Relaxed structures from a DFT study of atomic Cl adsorbed on GaN(10-10), with one NH2 on each top Ga and one H on each top N

They can include metastable forms and reference structures, such as a clean host or a free molecule. Learned potentials proposed many of the starting structures, and made any amorphous part.

A slab (ClGa48H36N60, net moment 1 μB), relaxed in r2SCAN+rVV10 with the first 72 atoms held:
145
Lattice="10.8451 0 0 -4.9375 9.0948 0 0 0 31" pbc="T T F"
H 2.153 0.94 5
H 4.947 2.454 5.001
H 7.739 3.969 5
H -0.313 5.485 5.001
H 2.476 7.003 5
H 5.271 8.517 5.001
H 4.32 0.944 5.148
H 7.113 2.458 5.148
H -0.94 3.975 5.149
H 1.854 5.49 5.149
H 4.644 7.007 5.148
H -3.407 8.523 5.148
N 1.445 0.383 5.471
N 4.237 1.899 5.471
N 7.03 3.414 5.471
N -1.023 4.93 5.472
N 1.769 6.446 5.472
N 4.561 7.962 5.471
H 8.385 1.216 6.479
H 0.332 2.733 6.479
H 3.125 4.248 6.479
H 5.918 5.764 6.479
H -2.135 7.279 6.479
H 0.656 8.796 6.479
Ga 1.394 0.711 7.309
Ga 4.186 2.227 7.309
Ga 6.979 3.743 7.309
Ga -1.074 5.258 7.309
Ga 1.718 6.775 7.31
Ga 4.51 8.29 7.309
N 8.537 0.934 7.448
N 0.484 2.45 7.448
N 3.276 3.966 7.448
N 6.068 5.481 7.448
N -1.985 6.997 7.448
N 0.807 8.513 7.448
Ga 6.809 0.778 8.312
N 3.084 0.95 8.274
Ga -1.244 2.294 8.312
N 5.876 2.466 8.274
Ga 1.548 3.81 8.312
N 8.668 3.982 8.274
Ga 4.341 5.326 8.312
N 0.615 5.498 8.275
Ga -3.712 6.841 8.312
N 3.407 7.013 8.274
Ga -0.92 8.357 8.312
N 6.199 8.529 8.274
N 7.122 0.198 10.128
Ga 2.789 1.514 10.105
N -0.93 1.714 10.127
Ga 5.582 3.03 10.106
N 1.862 3.23 10.127
Ga 8.374 4.546 10.106
N 4.654 4.745 10.127
Ga 0.321 6.062 10.106
N -3.399 6.261 10.127
Ga 3.113 7.577 10.106
N -0.607 7.777 10.128
Ga 5.905 9.093 10.105
Ga 5.421 0.001 11.048
N 1.697 0.198 11.031
Ga 8.213 1.517 11.047
N 4.489 1.714 11.031
Ga 0.16 3.033 11.048
N 7.282 3.229 11.032
Ga 2.952 4.549 11.048
N -0.771 4.745 11.031
Ga 5.745 6.064 11.048
N 2.021 6.261 11.031
Ga -2.309 7.58 11.048
N 4.813 7.777 11.031
Ga 1.397 0.762 12.86
N 8.511 0.953 12.876
Ga 4.189 2.276 12.865
N 0.468 2.474 12.876
Ga 6.978 3.788 12.865
N 3.26 3.99 12.882
Ga -1.071 5.305 12.865
N 6.045 5.499 12.874
Ga 1.715 6.821 12.866
N -1.999 7.018 12.874
Ga 4.505 8.337 12.861
N 0.784 8.533 12.881
Ga 6.81 0.761 13.805
N 3.099 0.952 13.781
Ga 9.607 2.275 13.79
N 5.886 2.478 13.794
Ga 1.556 3.795 13.803
N -2.165 3.987 13.779
Ga 4.351 5.305 13.807
N 0.624 5.508 13.798
Ga 7.143 6.816 13.775
N 3.417 7.015 13.784
Ga -0.913 8.332 13.806
N -4.631 8.529 13.769
Ga 10.826 0.032 15.575
N 7.095 0.188 15.629
Ga 2.789 1.548 15.595
N 9.902 1.713 15.609
Ga 5.578 3.048 15.627
N 1.865 3.24 15.625
Ga -2.464 4.539 15.608
Ga 0.317 6.067 15.63
N 7.451 6.246 15.602
Ga 3.088 7.596 15.599
N 4.669 4.762 15.654
N -0.629 7.76 15.654
N 1.703 0.189 16.453
N 4.504 1.687 16.478
N 7.303 3.193 16.479
N -0.745 4.705 16.485
Ga 5.766 6.085 16.538
N 2.044 6.233 16.499
Ga -2.342 7.57 16.536
N 4.819 7.771 16.454
Ga 8.226 1.462 16.589
Ga 0.179 2.973 16.591
Ga 2.973 4.507 16.613
Ga 0.478 9.066 16.606
H 1.529 0.573 17.39
H 4.298 2.092 17.404
H 1.864 6.609 17.436
H 4.651 8.166 17.388
H 7.248 3.475 17.465
H -0.968 4.897 17.47
N 8.57 0.774 18.304
N 0.561 2.281 18.301
N 3.39 3.787 18.288
N 0.758 8.392 18.345
N 6.196 5.946 18.391
N -2.43 7.114 18.387
H -0.175 1.609 18.527
H 7.855 0.108 18.586
H -0.014 7.8 18.645
H 2.617 3.296 18.728
H 6.771 5.222 18.837
H -2.195 6.21 18.817
H 8.578 1.514 19.005
H 0.438 2.997 19.014
H 3.806 4.412 18.968
H 5.78 0.015 19.058
H 5.748 6.534 19.084
H -2.627 7.812 19.095
Cl 8.61 4.099 19.371

A slab (ClGa48H36N60, net moment 1 μB), relaxed in r2SCAN+rVV10 with the first 72 atoms held:
145
Lattice="10.8451 0 0 -4.9375 9.0948 0 0 0 31" pbc="T T F"
H 2.153 0.94 5
H 4.947 2.454 5.001
H 7.739 3.969 5
H -0.313 5.485 5.001
H 2.476 7.003 5
H 5.271 8.517 5.001
H 4.32 0.944 5.148
H 7.113 2.458 5.148
H -0.94 3.975 5.149
H 1.854 5.49 5.149
H 4.644 7.007 5.148
H -3.407 8.523 5.148
N 1.445 0.383 5.471
N 4.237 1.899 5.471
N 7.03 3.414 5.471
N -1.023 4.93 5.472
N 1.769 6.446 5.472
N 4.561 7.962 5.471
H 8.385 1.216 6.479
H 0.332 2.733 6.479
H 3.125 4.248 6.479
H 5.918 5.764 6.479
H -2.135 7.279 6.479
H 0.656 8.796 6.479
Ga 1.394 0.711 7.309
Ga 4.186 2.227 7.309
Ga 6.979 3.743 7.309
Ga -1.074 5.258 7.309
Ga 1.718 6.775 7.31
Ga 4.51 8.29 7.309
N 8.537 0.934 7.448
N 0.484 2.45 7.448
N 3.276 3.966 7.448
N 6.068 5.481 7.448
N -1.985 6.997 7.448
N 0.807 8.513 7.448
Ga 6.809 0.778 8.312
N 3.084 0.95 8.274
Ga -1.244 2.294 8.312
N 5.876 2.466 8.274
Ga 1.548 3.81 8.312
N 8.668 3.982 8.274
Ga 4.341 5.326 8.312
N 0.615 5.498 8.275
Ga -3.712 6.841 8.312
N 3.407 7.013 8.274
Ga -0.92 8.357 8.312
N 6.199 8.529 8.274
N 7.122 0.198 10.128
Ga 2.789 1.514 10.105
N -0.93 1.714 10.127
Ga 5.582 3.03 10.106
N 1.862 3.23 10.127
Ga 8.374 4.546 10.106
N 4.654 4.745 10.127
Ga 0.321 6.062 10.106
N -3.399 6.261 10.127
Ga 3.113 7.577 10.106
N -0.607 7.777 10.128
Ga 5.905 9.093 10.105
Ga 5.421 0.001 11.048
N 1.697 0.198 11.031
Ga 8.213 1.517 11.047
N 4.489 1.714 11.031
Ga 0.16 3.033 11.048
N 7.282 3.229 11.032
Ga 2.952 4.549 11.048
N -0.771 4.745 11.031
Ga 5.745 6.064 11.048
N 2.021 6.261 11.031
Ga -2.309 7.58 11.048
N 4.813 7.777 11.031
Ga 1.396 0.76 12.864
N 8.518 0.955 12.88
Ga 4.184 2.274 12.864
N 0.464 2.471 12.879
Ga 6.979 3.791 12.863
N 3.254 3.986 12.875
Ga -1.073 5.306 12.863
N 6.049 5.503 12.875
Ga 1.716 6.822 12.861
N -2.003 7.018 12.875
Ga 4.511 8.337 12.865
N 0.786 8.534 12.877
Ga 6.814 0.754 13.795
N 3.093 0.957 13.791
Ga -1.231 2.27 13.801
N 5.89 2.468 13.782
Ga 1.556 3.789 13.804
N -2.162 3.982 13.783
Ga 4.346 5.305 13.794
N 0.628 5.505 13.785
Ga -3.705 6.823 13.796
N 3.415 7.019 13.782
Ga -0.916 8.338 13.8
N -4.632 8.538 13.786
Ga 10.844 -0.001 15.614
N 7.111 0.194 15.633
Ga 2.775 1.537 15.614
N 9.915 1.703 15.645
Ga 5.567 3.05 15.597
N 1.845 3.228 15.63
Ga -2.474 4.575 15.595
N 4.643 4.738 15.614
Ga 0.313 6.085 15.603
N 7.442 6.261 15.617
Ga 3.107 7.59 15.605
N -0.613 7.78 15.626
N 1.719 0.17 16.496
Ga 8.22 1.495 16.532
N 4.504 1.698 16.481
N 7.301 3.208 16.476
N -0.757 4.73 16.473
N 2.037 6.237 16.485
N 4.829 7.734 16.452
Ga 0.162 3.013 16.61
Ga 2.966 4.504 16.594
Ga 5.756 6.015 16.578
Ga -2.296 7.533 16.598
Ga 0.474 9.07 16.591
H 4.314 2.087 17.414
H 7.131 3.585 17.415
H -0.944 5.111 17.408
H 1.887 6.571 17.44
H 4.725 8.026 17.434
H 1.537 0.476 17.455
N 3.296 3.843 18.321
N 6.105 5.361 18.308
N -1.948 6.853 18.318
N 8.29 0.964 18.384
N 0.482 2.561 18.393
N 0.795 8.548 18.379
H 2.494 3.278 18.612
H 5.42 4.652 18.561
H -2.698 6.217 18.59
H 0.259 7.714 18.612
H 7.612 0.255 18.684
H 0.091 1.688 18.74
H 5.425 0.156 19.046
H 3.414 4.56 19.029
H 6.024 6.09 19.012
H -1.912 7.563 19.042
H 8.498 1.615 19.131
H 0.245 3.283 19.063
Cl 5.211 8.69 19.45
